Relaxed structures from a DFT study of the reaction AlCl3(g) → AlCl2* + Cl* (dissociative adsorption) at two neighbouring atoms of a step's edge (bare Si and bare Si) on otherwise H-covered 4H-SiC(000-1) with bilayer steps

They can include metastable forms and reference structures, such as a clean host or a free molecule. Learned potentials proposed many of the starting structures, and made any amorphous part.

A slab (AlC80Cl3H70Si80), relaxed in r2SCAN+rVV10 with the first 96 atoms held:
234
Lattice="12.2996 0 0 0 21.3035 0 0 0 22.5" pbc="T T F"
H 0 0 6
H 3.075 0 6
H 6.15 0 6
H 9.225 0 6
H 1.537 2.663 6
H 4.612 2.663 6
H 7.687 2.663 6
H 10.762 2.663 6
H 0 5.326 6
H 3.075 5.326 6
H 6.15 5.326 6
H 9.225 5.326 6
H 1.537 7.989 6
H 4.612 7.989 6
H 7.687 7.989 6
H 10.762 7.989 6
H 0 10.652 6
H 3.075 10.652 6
H 6.15 10.652 6
H 9.225 10.652 6
H 1.537 13.315 6
H 4.612 13.315 6
H 7.687 13.315 6
H 10.762 13.315 6
H 0 15.978 6
H 3.075 15.978 6
H 6.15 15.978 6
H 9.225 15.978 6
H 1.537 18.641 6
H 4.612 18.641 6
H 7.687 18.641 6
H 10.762 18.641 6
Si 0 0 7.49
Si 3.075 0 7.49
Si 6.15 0 7.49
Si 9.225 0 7.49
Si 1.537 2.663 7.49
Si 4.612 2.663 7.49
Si 7.687 2.663 7.49
Si 10.762 2.663 7.49
Si 0 5.326 7.49
Si 3.075 5.326 7.49
Si 6.15 5.326 7.49
Si 9.225 5.326 7.49
Si 1.537 7.989 7.49
Si 4.612 7.989 7.49
Si 7.687 7.989 7.49
Si 10.762 7.989 7.49
Si 0 10.652 7.49
Si 3.075 10.652 7.49
Si 6.15 10.652 7.49
Si 9.225 10.652 7.49
Si 1.537 13.315 7.49
Si 4.612 13.315 7.49
Si 7.687 13.315 7.49
Si 10.762 13.315 7.49
Si 0 15.978 7.49
Si 3.075 15.978 7.49
Si 6.15 15.978 7.49
Si 9.225 15.978 7.49
Si 1.537 18.641 7.49
Si 4.612 18.641 7.49
Si 7.687 18.641 7.49
Si 10.762 18.641 7.49
C 0 1.775 8.117
C 3.075 1.775 8.117
C 6.15 1.775 8.117
C 9.225 1.775 8.117
C 1.537 4.438 8.117
C 4.612 4.438 8.117
C 7.687 4.438 8.117
C 10.762 4.438 8.117
C 0 7.101 8.117
C 3.075 7.101 8.117
C 6.15 7.101 8.117
C 9.225 7.101 8.117
C 1.537 9.764 8.117
C 4.612 9.764 8.117
C 7.687 9.764 8.117
C 10.762 9.764 8.117
C 0 12.427 8.117
C 3.075 12.427 8.117
C 6.15 12.427 8.117
C 9.225 12.427 8.117
C 1.537 15.09 8.117
C 4.612 15.09 8.117
C 7.687 15.09 8.117
C 10.762 15.09 8.117
C 0 17.753 8.117
C 3.075 17.753 8.117
C 6.15 17.753 8.117
C 9.225 17.753 8.117
C 1.537 20.416 8.117
C 4.612 20.416 8.117
C 7.687 20.416 8.117
C 10.762 20.416 8.117
Si 0.001 1.779 10.003
Si 3.074 1.778 10.001
Si 6.149 1.779 10.004
Si 9.225 1.779 10.003
Si 1.539 4.437 9.999
Si 4.608 4.43 9.992
Si 7.687 4.436 9.998
Si 10.764 4.439 10
Si 0.001 7.102 10.001
Si 3.071 7.098 9.998
Si 6.149 7.089 10
Si 9.228 7.1 9.998
Si 1.538 9.76 10.005
Si 4.598 9.761 10.006
Si 7.696 9.761 10.002
Si 10.766 9.762 10
Si 0.002 12.424 9.999
Si 3.072 12.427 9.996
Si 6.149 12.428 9.995
Si 9.228 12.425 9.998
Si 1.537 15.093 10.008
Si 4.612 15.094 10.007
Si 7.688 15.093 10.007
Si 10.763 15.091 10.008
Si 0 17.749 10.014
Si 3.075 17.75 10.013
Si 6.15 17.75 10.013
Si 9.225 17.749 10.013
Si 1.537 20.424 9.986
Si 4.612 20.424 9.986
Si 7.687 20.424 9.986
Si 10.762 20.424 9.986
C 1.537 0.888 10.59
C 4.612 0.889 10.59
C 7.687 0.889 10.591
C 10.762 0.889 10.591
C 3.074 3.549 10.581
C 0 3.554 10.592
C 6.149 3.555 10.591
C 9.225 3.555 10.591
C 1.536 6.213 10.583
C 4.608 6.207 10.561
C 7.691 6.214 10.58
C 10.763 6.216 10.584
C 0 8.874 10.635
C 3.074 8.864 10.644
C 9.226 8.874 10.633
C 1.539 11.534 10.631
C 4.612 11.539 10.623
C 7.686 11.534 10.63
C 10.763 11.534 10.631
C 0 14.196 10.629
C 3.075 14.199 10.627
C 6.15 14.199 10.627
C 9.225 14.196 10.629
C 0 19.538 10.567
C 3.075 19.538 10.567
C 6.15 19.538 10.567
C 9.225 19.538 10.567
C 6.148 8.864 10.66
C 1.537 16.869 10.663
C 4.613 16.87 10.663
C 7.688 16.869 10.663
C 10.762 16.868 10.663
H 1.539 0.886 11.692
H 4.609 0.887 11.691
H 7.687 0.884 11.692
H 10.762 0.884 11.692
H 0.006 3.559 11.693
H 3.078 3.56 11.68
H 6.14 3.561 11.693
H 9.224 3.557 11.693
H 1.538 6.188 11.683
H 4.606 6.153 11.655
H 7.701 6.188 11.678
H 10.764 6.198 11.683
H 0 19.585 11.66
H 3.075 19.586 11.66
H 6.149 19.586 11.661
H 9.225 19.585 11.66
Si 3.075 8.845 12.544
Si 0.005 8.872 12.518
Si 9.235 8.868 12.512
Si 6.137 8.995 12.511
Si 1.539 11.522 12.522
Si 7.69 11.539 12.517
Si 10.767 11.521 12.522
Si 4.607 11.561 12.507
Si 0.001 14.18 12.518
Si 3.072 14.189 12.516
Si 6.153 14.192 12.515
Si 9.226 14.182 12.517
Si 10.763 16.85 12.565
Si 1.536 16.853 12.564
Si 4.612 16.854 12.564
Si 7.689 16.854 12.564
H 0.012 7.471 13.045
H 9.223 7.469 13.039
C 1.535 9.748 13.128
C 7.694 9.742 13.131
C 10.763 9.74 13.124
C 4.612 9.8 13.12
C 0.001 12.405 13.117
C 3.07 12.417 13.115
C 6.154 12.418 13.112
C 9.228 12.403 13.119
C 1.535 15.061 13.115
C 4.613 15.061 13.113
C 7.691 15.062 13.114
C 10.763 15.056 13.115
C -0.001 17.609 13.313
C 3.074 17.61 13.312
C 6.151 17.61 13.312
C 9.227 17.61 13.312
H 3.074 18.7 13.304
H 6.152 18.7 13.304
H 9.23 18.7 13.303
H 12.295 18.699 13.303
Cl 6.012 7.055 13.629
Cl 3.256 4.868 13.971
Al 3.601 6.966 14.016
H 1.53 9.742 14.227
H 10.765 9.739 14.223
H 4.624 9.817 14.218
H 7.686 9.756 14.23
H 0.003 12.41 14.218
H 3.08 12.417 14.215
H 6.144 12.421 14.213
H 9.226 12.41 14.219
H 1.537 15.048 14.215
H 4.613 15.048 14.214
H 7.689 15.049 14.215
H 10.763 15.044 14.216
H 0 17.307 14.369
H 3.075 17.308 14.368
H 6.151 17.307 14.368
H 9.225 17.308 14.368
Cl 3.454 7.74 16.002
